Relaxed structures: amorphous SiO2/HfO2 with an oxide layer of 75% Pm and 25% Nb

Each slab has the added oxide between SiO2 below and HfO2 above. Learned potentials melted, quenched and relaxed it. DFT then relaxed only its middle, for up to 12 steps.

A slab (Hf24Nb2O110Pm6Si24), relaxed in r2SCAN:
166
Lattice="10.5 0 0 0 10.5 0 0 0 29" pbc="T T F"
O 6.931 1.698 5.004
O 6.355 4.455 5.234
O 7.755 9.486 5.228
O 8.863 3.273 5.353
O 6.727 7.056 5.503
Si 7.271 3.165 5.648
O 9.401 7.14 5.591
Si 6.895 0.259 5.806
O 0.881 2.665 5.841
O 5.298 10.439 5.808
O 4.234 6.1 5.918
Si 8.002 7.991 5.89
Si 5.842 5.8 6.049
O 1.516 6.285 6.057
O 3.029 1.208 6.426
O 3.01 3.944 6.448
Si 10.006 3.238 6.49
Si 2.876 5.554 6.642
Si 10.464 6.344 6.597
Si 2.219 2.569 6.76
O 10.113 4.796 6.936
Si 4.367 0.51 7.011
O 7.133 3.147 7.261
O 7.339 0.576 7.364
O 8.03 8.326 7.474
O 6.109 5.636 7.636
O 9.803 2.257 7.809
O 5.075 1.674 7.914
O 10.271 7.116 8.021
O 4.183 9.731 7.973
Si 6.678 1.872 8.131
O 2.779 5.827 8.241
O 1.797 2.549 8.34
Si 8.895 7.682 8.679
Si 0.359 2.753 9.047
Si 6.29 6.18 9.143
O 7.852 6.613 9.396
O 5.504 7.66 9.418
Si 4.433 8.983 9.397
O 0.602 4.312 9.462
O 7.073 2.394 9.59
Si 1.845 5.429 9.604
O 9.256 8.736 9.838
O 5.961 4.883 10.09
O 3.086 8.679 10.1
O 1.132 6.682 10.226
O 0.043 1.804 10.303
O 5.284 10.17 10.286
Si 6.286 3.36 10.655
O 2.928 4.895 10.732
Pm 1.02 8.722 10.862
O 4.987 2.413 10.95
O 8.286 0.619 11.185
Pm 7.379 9.221 11.18
Si 4.65 0.866 11.326
Si 9.687 1.242 11.598
O 3.108 0.71 11.655
O 7.182 3.524 11.967
O 0.136 0.098 12.295
Si 2.867 5.347 12.29
O 9.232 5.076 12.44
O 10.347 7.491 12.434
O 3.313 6.908 12.543
O 5.549 0.429 12.646
O 9.532 2.479 12.651
O 1.333 5.16 12.831
Si 8.475 3.717 12.933
Si 10.431 5.986 13.029
O 3.892 4.421 13.148
O 7.87 9.042 13.37
Pm 1.941 1.035 13.547
O 5.418 8.238 13.816
O 1.887 8.985 13.822
Si 5.155 0.742 14.211
Nb 3.416 7.959 14.158
O 4.979 2.337 14.299
Pm 9.991 8.71 14.331
O 8.088 3.82 14.47
Si 6.722 8.925 14.523
Si 3.948 3.603 14.561
O 10.274 6.259 14.635
O 3.776 0.014 14.707
O 2.442 3.044 14.833
O 0.202 0.806 15.066
O 2.749 6.407 15.083
O 6.289 10.444 15.074
O 4.654 4.452 15.775
O 7.531 8.256 15.757
Pm 0.671 4.573 16.033
O 4.113 8.153 16.024
Pm 7.361 4.28 16.535
O 0.046 9.047 16.511
Nb 0.457 0.454 16.821
Hf 3.892 6.222 16.794
O 4.463 1.417 17.047
Hf 4.172 9.994 17.019
O 9.478 3.424 17.132
O 8.355 6.102 17.377
O 2.147 9.858 17.372
O 2.6 4.529 17.463
O 5.79 6.302 17.635
O 1.589 1.747 17.678
O 0.432 6.139 17.693
Hf 7.46 7.845 17.764
O 5.749 9.037 17.839
O 9.421 0.768 17.895
Hf 4.024 3.043 18.104
Hf 0.915 8.126 18.141
O 5.878 3.641 18.234
O 2.714 7.084 18.182
O 9.32 8.195 18.593
Hf 9.436 2.842 19.076
Hf 9.375 5.965 19.222
O 3.852 10.022 19.162
Hf 2.023 5.448 19.345
Hf 2.161 0.658 19.406
O 8.067 4.356 19.375
O 0.296 4.368 19.531
O 3.978 4.76 19.52
Hf 5.944 5.331 19.485
O 0.696 9.678 19.484
O 7.398 9.393 19.612
Hf 9.154 10.245 19.661
O 3.652 2.034 19.789
O 8.069 1.589 19.929
O 7.45 6.815 19.851
Hf 5.44 9.121 19.86
O 0.454 1.7 20.023
O 0.69 6.966 19.99
O 4.623 7.297 20.004
O 2.364 0.442 21.589
O 5.867 0.443 21.588
O 9.362 0.436 21.586
O 2.359 5.691 21.586
O 5.865 5.693 21.584
O 9.368 5.686 21.584
O 2.365 2.967 21.777
O 5.864 2.969 21.774
O 9.364 2.962 21.78
O 2.365 8.217 21.778
O 5.864 8.219 21.775
O 9.366 8.213 21.777
Hf 0.615 1.848 22.069
Hf 7.613 1.849 22.07
Hf 4.114 1.852 22.069
Hf 0.614 7.097 22.07
Hf 4.113 7.103 22.067
Hf 7.613 7.1 22.065
Hf 2.364 4.435 23.168
Hf 5.864 4.436 23.165
Hf 9.364 4.434 23.169
Hf 2.365 9.684 23.17
Hf 5.865 9.685 23.169
Hf 9.364 9.682 23.169
O 0.612 0.474 23.541
O 4.115 0.476 23.54
O 7.615 0.476 23.544
O 0.612 5.724 23.545
O 4.113 5.727 23.536
O 7.614 5.727 23.536
O 0.616 3.283 23.595
O 4.115 3.286 23.595
O 7.611 3.286 23.595
O 0.615 8.533 23.596
O 4.115 8.535 23.596
O 7.613 8.534 23.592

A slab (Hf24Nb2O110Pm6Si24), relaxed in r2SCAN:
166
Lattice="10.5 0 0 0 10.5 0 0 0 30" pbc="T T F"
O 0.493 5.216 5.459
O 2.573 7.153 5.647
O 10.473 7.84 5.902
O 10.097 2.412 6.063
Si 1.056 6.641 6.085
O 5.292 7.533 6.167
O 3.752 9.564 6.199
O 7.954 8.522 6.312
Si 0.107 3.94 6.451
O 7.368 5.939 6.527
Si 3.743 7.962 6.499
O 5.491 1.182 6.665
Si 6.806 7.455 6.782
O 10.063 10.273 6.789
O 2.925 1.389 6.938
Si 9.496 8.738 6.854
Si 4.159 0.345 7.091
O 8.011 1.134 7.199
Si 9.605 1.288 7.171
O 1.523 3.655 7.155
O 6.892 3.44 7.319
O 9.396 4.462 7.389
Si 6.64 1.864 7.596
Si 7.82 4.749 7.552
O 1.114 6.364 7.677
Si 2.595 2.684 7.829
O 3.906 3.559 8.148
O 3.295 7.754 8.063
O 6.683 7.696 8.394
O 9.544 8.254 8.415
O 5.128 5.672 8.616
O 4.412 10.347 8.627
O 10.08 1.79 8.665
Si 2.109 6.927 8.809
O 7.615 5.301 9.071
O 6.284 1.548 9.162
O 2.072 2.208 9.265
Si 4.027 4.717 9.269
Si 6.416 6.373 9.279
O 2.732 5.652 9.624
Si 5.362 0.356 9.847
Si 0.695 1.419 9.776
Si 10.41 8.739 9.761
O 0.559 10.257 9.808
O 1.232 7.744 9.895
O 6.025 9.51 10.45
O 4.593 4.078 10.626
O 6.19 6.936 10.751
O 9.455 8.418 11.017
O 4.657 0.996 11.161
O 0.337 2.046 11.215
Si 5.423 8.25 11.327
O 3.864 7.97 11.351
O 9.188 4.001 11.853
O 1.256 4.561 11.85
O 6.804 4.863 11.916
Si 0.203 3.423 12.131
Si 5.327 4.258 12.06
Pm 2.418 6.436 12.199
Si 9.444 8 12.603
Si 5.205 1.251 12.674
Si 8.199 4.959 12.7
O 5.545 2.824 12.773
O 8.762 6.504 12.804
O 6.769 0.581 12.913
O 4.39 5.22 12.932
O 5.985 8.481 12.857
O 0.498 8.009 13.097
O 8.517 9.206 13.332
Si 6.91 9.551 13.632
O 0.033 2.875 13.675
O 4.255 0.732 13.828
O 7.928 4.155 14.138
Pm 8.63 1.819 14.211
O 2.608 3.812 14.231
O 3.1 6.765 14.458
Nb 3.843 4.924 14.956
Pm 1.689 8.29 15.119
O 6.353 9.848 15.124
O 5.657 5.809 15.389
O 7.817 7.744 15.39
O 0.266 6.457 15.455
O 5.005 3.329 15.595
Pm 1.049 3.471 15.726
O 10.284 1.192 15.761
Hf 6.807 4.191 15.927
Pm 4.638 0.971 16.022
O 7.674 2.317 16.212
Pm 5.585 7.875 16.239
Nb 9.257 7.148 16.266
O 10.267 9.059 16.309
O 2.536 1.966 16.514
O 3.382 9.336 16.495
O 2.856 5.071 16.582
O 8.322 5.439 16.573
Si 10.255 0.072 16.915
O 1.009 0.144 18.042
O 9.044 0.365 17.955
O 6.215 0.644 17.992
O 6.48 3.996 18.053
O 3.991 7.285 18.095
O 1.169 3.808 18.215
O 6.601 7.06 18.151
O 9.298 7.157 18.176
Hf 7.79 1.97 18.343
O 1.504 7.307 18.292
O 8.952 3.715 18.398
Hf 2.392 2.026 18.474
Hf 2.784 8.979 18.494
Hf 2.691 5.551 18.586
Hf 8.023 5.566 18.648
O 3.658 0.524 18.777
O 3.73 3.413 18.897
Hf 5.405 7.318 19.741
Hf 5.453 0.107 19.785
Hf 10.396 3.711 19.829
Hf 5.398 3.932 19.812
Hf 0.066 7.351 19.817
Hf 10.315 0.151 19.887
O 4.218 5.616 19.943
O 4.178 8.947 19.939
O 9.208 1.881 19.989
O 6.434 2.072 20.146
O 9.443 5.559 20.101
O 9.425 8.965 20.081
O 1.305 1.987 20.23
O 1.462 5.494 20.238
O 1.463 9.1 20.208
O 6.718 5.516 20.277
O 6.617 9.048 20.262
O 0.259 0.279 21.918
O 5.508 0.282 21.922
O 0.26 3.781 21.914
O 5.508 3.786 21.924
O 0.257 7.28 21.915
O 5.508 7.282 21.925
O 2.788 0.279 22.122
O 8.038 0.278 22.108
O 2.789 3.777 22.118
O 8.039 3.779 22.11
O 2.789 7.28 22.12
O 8.035 7.276 22.116
Hf 1.676 2.028 22.403
Hf 6.923 2.028 22.399
Hf 1.676 5.529 22.4
Hf 6.921 5.526 22.407
Hf 1.675 9.028 22.403
Hf 6.923 9.028 22.402
Hf 4.262 0.279 23.51
Hf 9.509 0.276 23.5
Hf 4.261 3.778 23.511
Hf 9.511 3.776 23.499
Hf 4.261 7.279 23.512
Hf 9.512 7.275 23.501
O 0.307 2.031 23.874
O 3.116 2.029 23.935
O 5.558 2.032 23.876
O 8.365 2.026 23.923
O 0.307 5.526 23.871
O 3.115 5.529 23.931
O 5.558 5.529 23.886
O 8.366 5.524 23.929
O 0.308 9.025 23.874
O 3.117 9.029 23.934
O 5.56 9.031 23.88
O 8.367 9.029 23.924

A slab (Hf24Nb2O110Pm6Si24), relaxed in r2SCAN:
166
Lattice="10.5 0 0 0 10.5 0 0 0 29" pbc="T T F"
O 1.396 0.926 5.026
O 4.021 1.155 5.068
O 2.792 8.955 5.073
O 6.609 2.054 5.221
O 0.823 3.657 5.332
Si 2.76 0.124 5.486
O 9.337 1.757 5.473
O 4.261 6.503 5.523
O 4.731 3.863 5.596
Si 0.438 2.083 5.716
Si 5.057 2.26 5.754
O 1.676 6.366 5.92
Si 2.963 7.455 5.904
O 9.622 5.495 6.133
Si 7.914 2.068 6.227
Si 0.707 5.04 6.27
Si 5.08 5.308 6.321
O 6.716 5.609 6.334
O 8.079 3.522 6.931
Si 8.201 5.135 6.903
O 2.84 0.066 7.105
O 0.707 1.94 7.298
O 7.493 1.018 7.417
O 5.08 1.998 7.367
O 3.342 8.028 7.381
O 5.368 9.921 7.68
O 1.086 4.467 7.782
O 4.499 5.243 7.851
Si 3.788 9.513 7.874
Si 6.01 0.874 8.096
O 8.447 5.785 8.36
Si 0.792 3.009 8.501
O 5.99 7.102 9.018
O 9.892 3.31 9.348
Si 5.03 5.76 9.295
O 3.683 9.422 9.449
Si 7.366 6.294 9.487
O 6.075 1.262 9.628
O 1.754 2.369 9.661
O 6.388 5.006 9.966
O 3.729 5.727 10.247
O 8.245 7.087 10.561
Si 9.461 2.823 10.827
O 1.74 10.359 10.752
Si 3.301 9.941 10.892
Si 1.35 1.403 10.962
O 7.876 2.588 11
Si 6.657 1.474 11.097
O 10.248 1.465 11.116
O 4.05 0.836 11.239
O 1.379 5.098 11.54
O 7.204 0.069 11.607
Si 3.03 5.118 11.595
O 3.778 3.731 11.931
O 3.665 8.749 11.903
Si 8.821 7.589 11.996
O 10.009 8.667 11.997
O 9.697 3.854 12.098
O 5.737 2.307 12.168
O 2.09 2.027 12.284
Si 3.971 2.115 12.3
Si 0.171 5.11 12.669
O 9.418 6.217 12.677
O 3.324 6.151 12.797
O 7.649 8.296 12.834
Pm 7.286 4.02 13.08
Si 3.168 7.763 13.088
Si 7.278 9.878 13.098
O 0.716 0.095 13.288
O 6.279 5.973 13.282
O 1.611 8.04 13.257
Si 0.319 9.032 13.406
O 5.783 9.707 13.655
O 3.906 1.537 13.818
O 8.191 0.246 14.053
O 0.647 5.114 14.181
Nb 1.827 1.269 14.342
O 4.047 7.827 14.415
Nb 5.948 6.989 14.806
O 10.127 8.666 14.789
O 7.654 3.314 15.067
Hf 4.736 10.405 15.149
O 2.224 3.029 15.171
O 2.653 10.293 15.163
O 7.601 7.142 15.463
Pm 2.846 5.51 15.612
O 0.48 1.378 15.688
O 5.186 5.556 15.711
Pm 9.897 6.613 15.782
O 5.769 1.269 15.988
Pm 8.532 1.258 15.994
O 1.598 7.125 16.221
O 5.269 8.868 16.331
Pm 5.792 3.449 16.758
Hf 1.731 2.521 17.142
O 3.344 3.842 17.254
Pm 1.477 9.142 17.269
O 2.72 0.887 17.494
O 9.986 7.853 17.706
O 7.556 2.419 17.77
O 10.179 5.268 17.826
O 10.037 10.488 17.93
O 10.388 2.603 18.022
O 7.106 4.982 18.062
O 7.085 7.802 18.087
O 7.098 10.411 18.105
O 3.538 6.142 18.252
Hf 5.522 9.083 18.299
Hf 8.797 3.926 18.519
Hf 8.655 9.044 18.592
O 3.48 9.2 18.634
O 5.03 2.455 19.061
Hf 3.506 4.304 19.249
O 2.251 2.65 19.298
Hf 3.382 0.896 19.442
Hf 10.448 6.557 19.443
O 1.377 7.945 19.443
Hf 6.874 1.443 19.507
Hf 10.307 1.215 19.576
Hf 6.896 6.385 19.55
Hf 3.258 7.338 19.747
O 5.296 7.735 19.819
O 5.276 0.047 19.97
O 8.666 2.494 19.987
O 8.756 7.652 19.986
O 1.578 0.173 20.052
O 5.202 5.095 20.095
O 8.736 5.195 20.077
O 1.839 5.344 20.053
O 8.706 10.475 20.101
O 3.455 1.198 21.7
O 6.945 1.198 21.701
O 10.445 1.198 21.698
O 3.453 6.447 21.699
O 6.947 6.448 21.699
O 10.45 6.449 21.698
O 3.452 3.917 21.889
O 6.954 3.918 21.891
O 10.45 3.918 21.887
O 3.449 9.168 21.898
O 6.943 9.167 21.899
O 10.445 9.169 21.901
Hf 1.701 5.032 22.176
Hf 5.202 5.035 22.176
Hf 8.701 5.032 22.177
Hf 1.697 10.28 22.182
Hf 5.197 10.285 22.187
Hf 8.694 10.281 22.184
Hf 3.449 2.446 23.282
Hf 6.949 2.447 23.285
Hf 10.448 2.445 23.281
Hf 3.448 7.693 23.287
Hf 6.944 7.692 23.288
Hf 10.446 7.692 23.287
O 1.697 1.146 23.654
O 5.198 1.15 23.663
O 8.695 1.147 23.657
O 1.698 3.588 23.7
O 5.2 3.592 23.702
O 8.702 3.59 23.706
O 1.697 6.393 23.654
O 5.198 6.395 23.657
O 8.698 6.395 23.655
O 1.697 8.835 23.71
O 5.194 8.839 23.716
O 8.693 8.836 23.712

A slab (Hf24Nb2O110Pm6Si24), relaxed in r2SCAN:
166
Lattice="10.5 0 0 0 10.5 0 0 0 29" pbc="T T F"
O 1.267 0.123 5.134
O 0.49 7.967 5.239
O 6.557 0.323 5.329
O 2.345 2.781 5.306
O 3.813 0.568 5.446
O 9.202 10.196 5.375
O 9.549 5.747 5.627
O 5.148 8.707 5.735
Si 0.176 9.542 5.706
Si 2.338 1.19 5.764
O 1.743 5.409 5.792
O 7.135 4.186 5.952
O 4.388 4.452 6.019
Si 0.481 6.482 6.024
O 7.004 6.656 6.048
Si 5.132 10.328 5.992
Si 2.765 4.144 6.161
Si 8.097 5.47 6.328
Si 7.849 10.387 6.26
Si 6.256 7.944 6.667
Si 5.749 4.013 6.843
O 7.51 8.94 6.93
O 1.971 1.234 7.347
O 0.181 9.492 7.321
O 5.652 2.505 7.397
O 7.8 0.941 7.521
O 5.297 0.058 7.617
O 0.517 6.892 7.599
O 2.685 3.723 7.732
O 8.501 5.274 7.903
O 5.387 7.601 7.997
Si 6.307 1.23 8.168
O 5.978 4.854 8.233
Si 0.326 8.301 8.389
Si 2.272 2.344 8.477
Si 7.534 4.907 9.133
O 1.844 8.239 9.133
O 0.841 3.178 9.298
O 7.504 3.316 9.531
Si 5.378 6.913 9.464
O 3.049 1.477 9.58
O 9.777 8.494 9.584
O 3.85 6.374 9.672
O 6.216 1.158 9.787
O 1.264 5.751 10.119
O 6.767 6.109 10.063
Si 2.362 6.958 10.099
Si 0.227 4.442 10.181
O 9.132 5.012 10.193
O 5.456 8.307 10.394
Si 6.494 2.587 10.53
O 5.144 3.477 10.551
Pm 3.629 10.091 10.755
Si 9.445 8.759 11.171
O 7.898 9.269 11.172
O 2.598 3.378 11.543
O 2.587 7.797 11.463
Si 6.464 8.678 11.68
Si 4.16 3.207 11.803
O 0.148 4.01 11.803
O 10.397 9.957 11.797
O 7.174 2.538 11.991
O 9.685 7.425 12.04
O 4.462 1.641 12.146
O 5.546 9.861 12.292
Pm 8.19 5.808 12.361
Si 1.351 3.242 12.578
O 6.714 7.381 12.552
O 0.97 1.666 12.804
O 4.646 4.317 12.877
Si 10.405 0.47 13.093
O 3.05 9.897 13.129
O 8.945 1.117 13.287
Si 7.648 2.035 13.459
Pm 1.819 7.705 13.635
Nb 4.5 0.405 13.738
O 1.787 4.048 13.899
O 6.494 1.174 14.233
Si 4.825 5.224 14.203
O 7.906 3.326 14.381
O 6.422 5.502 14.443
O 3.863 6.498 14.353
O 0.28 10.095 14.428
O 3.424 1.688 14.564
O 10.255 7.436 14.906
O 7.925 9.291 15.006
O 4.956 9.942 15.387
O 4.582 4.209 15.501
O 2.562 8.486 15.513
Hf 2.579 3.402 15.641
O 0.776 2.36 15.801
Nb 9.567 8.819 15.816
Hf 6.828 4.132 15.932
Pm 2.105 0.177 15.952
Hf 6.808 0.162 16.086
Pm 4.311 7.691 16.448
O 8.612 4.762 16.576
O 1.567 4.709 16.836
O 6.503 2.21 16.887
O 3.186 2.035 17.079
Hf 10.292 3.497 17.142
O 0.586 9.38 17.09
O 8.514 10.433 17.116
O 8.802 7.742 17.34
O 6.391 5.7 17.492
O 6.159 9.447 17.783
O 3.627 5.982 17.98
O 3.262 9.367 18.029
O 8.744 2.658 18.244
Hf 8.376 5.925 18.322
O 0.961 2.541 18.45
O 10.228 5.258 18.573
Hf 1.772 5.607 18.708
Hf 8.13 9.25 18.738
Hf 3.142 2.296 18.986
Hf 6.57 2.395 18.957
O 4.842 3.588 18.976
Hf 1.351 9.262 18.976
Hf 5.297 5.604 19.194
O 4.844 1.065 19.263
Hf 4.809 9.508 19.301
O 9.934 9.736 19.299
O 4.923 7.567 19.498
Pm 9.965 1.483 19.623
O 7.257 4.351 19.599
O 7.726 7.428 19.644
O 1.816 7.463 19.602
O 2.084 0.537 19.723
O 7.535 0.605 19.7
O 2.436 4.116 19.761
O 0.829 2.321 21.341
O 6.075 2.326 21.347
O 0.821 5.824 21.345
O 6.072 5.82 21.332
O 0.822 9.315 21.347
O 6.075 9.316 21.34
O 3.353 2.319 21.54
O 8.602 2.323 21.535
O 3.346 5.82 21.533
O 8.6 5.823 21.544
O 3.35 9.318 21.535
O 8.601 9.324 21.548
Hf 2.238 0.569 21.826
Hf 7.489 0.573 21.831
Hf 2.237 4.069 21.824
Hf 7.486 4.073 21.825
Hf 2.232 7.57 21.829
Hf 7.488 7.572 21.825
Hf 4.821 2.32 22.929
Hf 10.072 2.322 22.924
Hf 4.823 5.819 22.917
Hf 10.071 5.821 22.932
Hf 4.821 9.317 22.922
Hf 10.073 9.321 22.934
O 0.866 0.572 23.297
O 6.114 0.569 23.298
O 0.866 4.073 23.297
O 6.115 4.076 23.297
O 0.865 7.572 23.307
O 3.674 7.57 23.349
O 6.114 7.566 23.293
O 3.675 0.568 23.353
O 8.926 0.578 23.358
O 3.675 4.071 23.35
O 8.924 4.07 23.354
O 8.923 7.573 23.359

A slab (Hf24Nb2O110Pm6Si24), relaxed in r2SCAN:
166
Lattice="10.5 0 0 0 10.5 0 0 0 30" pbc="T T F"
O 7.506 3.908 5.376
O 5.923 6.235 5.566
O 10.264 2.8 5.653
Si 6.281 4.722 6.137
Si 8.931 3.667 6.162
O 4.933 3.802 6.209
O 3.517 6.931 6.195
O 5.306 8.948 6.208
O 1.143 0.468 6.283
O 2.437 2.69 6.29
Si 5.055 7.336 6.431
O 4.754 1.205 6.501
O 9.44 5.187 6.472
Si 0.943 2.064 6.569
O 1.452 8.335 6.69
Si 3.985 2.627 6.838
O 1.377 5.684 7.014
Si 2.263 7.018 7.198
Si 4.836 10.209 7.166
Si 1.723 9.815 7.268
O 8.547 2.899 7.545
O 6.855 5.044 7.626
O 3.308 9.922 7.593
Si 10.419 5.594 7.693
O 5.298 7.05 8.018
O 0.447 2.175 8.138
O 3.798 2.827 8.443
O 10.167 6.987 8.47
O 5.816 10.239 8.472
Si 6.586 6.3 8.611
Si 9.658 3 8.723
O 7.691 7.498 8.676
O 1.031 9.946 8.69
O 2.628 7.058 8.778
O 10.247 4.505 8.875
O 2.506 4.712 9.607
Si 9.082 7.351 9.625
Si 3.276 3.331 9.859
O 8.85 2.633 10.044
O 6.501 5.474 9.972
O 7.659 0.1 10.084
Si 6.024 10.411 10.053
Si 2.822 6.195 10.151
O 9.772 8.701 10.23
Si 0.414 9.822 10.174
O 2.214 2.433 10.682
Si 8.575 1.209 10.765
O 4.576 3.592 10.827
O 4.294 6.119 10.847
O 8.909 6.317 10.808
O 5.488 9.05 10.803
O 10.07 0.562 10.912
O 5.401 1.114 10.895
Si 5.449 4.976 11.057
O 1.7 9.786 11.166
O 1.852 6.535 11.413
O 8.002 1.685 12.193
Si 1.608 2.799 12.166
O 0.025 2.881 12.316
O 6.402 4.442 12.26
Pm 8.932 4.632 12.261
Si 5.045 9.048 12.364
Si 2.154 10.303 12.638
O 2.238 4.218 12.724
Pm 5.827 2.18 12.763
O 3.718 9.925 12.788
Si 1.67 5.795 12.889
O 4.826 7.578 12.905
O 2.136 1.448 12.983
O 6.238 9.788 13.213
O 0.131 5.866 13.326
Pm 9.631 0.841 13.621
O 1.073 9.771 13.72
O 2.524 6.553 14.078
O 9.028 9.112 14.442
O 8.741 3.819 14.461
O 5.151 4.9 14.646
Hf 4.531 6.752 14.662
O 7.258 0.93 14.794
Nb 7.247 9.28 14.823
O 6.475 7.648 14.947
O 4.628 2.325 15.013
O 0.165 1.885 15.165
Pm 0.665 7.961 15.267
Nb 9.96 3.623 15.829
Si 4.911 3.783 15.755
Pm 2.117 1.204 16.145
O 2.248 9.361 16.198
Hf 6.033 1.3 16.376
O 0.163 5.287 16.352
O 4.187 7.429 16.456
O 6.242 3.351 16.614
O 6.932 9.789 16.704
O 3.785 4.229 16.804
O 4.304 0.413 16.862
O 1.196 3.07 17.107
O 10.29 8.908 17.123
O 9.013 3.264 17.369
Hf 3.751 9.032 17.46
O 1.352 0.348 18.422
O 6.42 1.231 18.371
Hf 0.599 4.435 18.42
Pm 7.328 4.401 18.528
O 2.036 5.943 18.533
O 5.602 6.029 18.5
Si 0.127 9.674 18.487
Hf 3.84 4.862 18.692
O 9.314 5.616 18.679
Hf 7.214 9.847 18.731
O 9.229 0.074 18.792
O 5.429 8.908 18.98
O 2.834 8.613 19.143
O 2.479 3.495 19.398
O 5.174 3.568 19.417
O 0.198 8.424 19.649
O 7.72 8.175 19.679
O 0.075 2.929 19.757
Hf 1.946 1.67 20.041
Hf 5.814 7.187 20.048
Hf 9.209 6.906 20.129
Hf 2.007 7.19 20.117
Hf 9.148 1.657 20.195
Hf 5.734 1.89 20.189
O 7.602 2.929 20.205
O 3.851 1 20.503
O 3.885 6.191 20.512
O 7.291 0.399 20.624
O 7.374 5.888 20.62
O 0.439 5.907 20.681
O 0.371 0.597 20.774
O 2.131 1.82 22.287
O 5.631 1.824 22.287
O 9.132 1.819 22.288
O 2.129 7.068 22.271
O 5.627 7.072 22.271
O 9.133 7.068 22.274
O 2.131 4.538 22.472
O 5.632 4.543 22.474
O 9.134 4.538 22.47
O 2.13 9.793 22.479
O 5.632 9.797 22.482
O 9.13 9.793 22.478
Hf 0.381 0.407 22.77
Hf 3.881 0.407 22.769
Hf 7.382 0.408 22.772
Hf 0.383 5.655 22.753
Hf 3.88 5.654 22.753
Hf 7.384 5.655 22.751
Hf 2.131 3.07 23.87
Hf 5.633 3.072 23.869
Hf 9.133 3.072 23.869
Hf 2.13 8.314 23.86
Hf 5.63 8.315 23.86
Hf 9.13 8.316 23.862
O 0.384 1.773 24.246
O 3.882 1.773 24.245
O 7.382 1.775 24.246
O 0.384 7.019 24.23
O 3.879 7.018 24.228
O 7.379 7.02 24.224
O 0.381 4.217 24.288
O 3.88 4.216 24.286
O 7.384 4.217 24.284
O 0.379 9.46 24.292
O 3.879 9.459 24.29
O 7.381 9.461 24.293
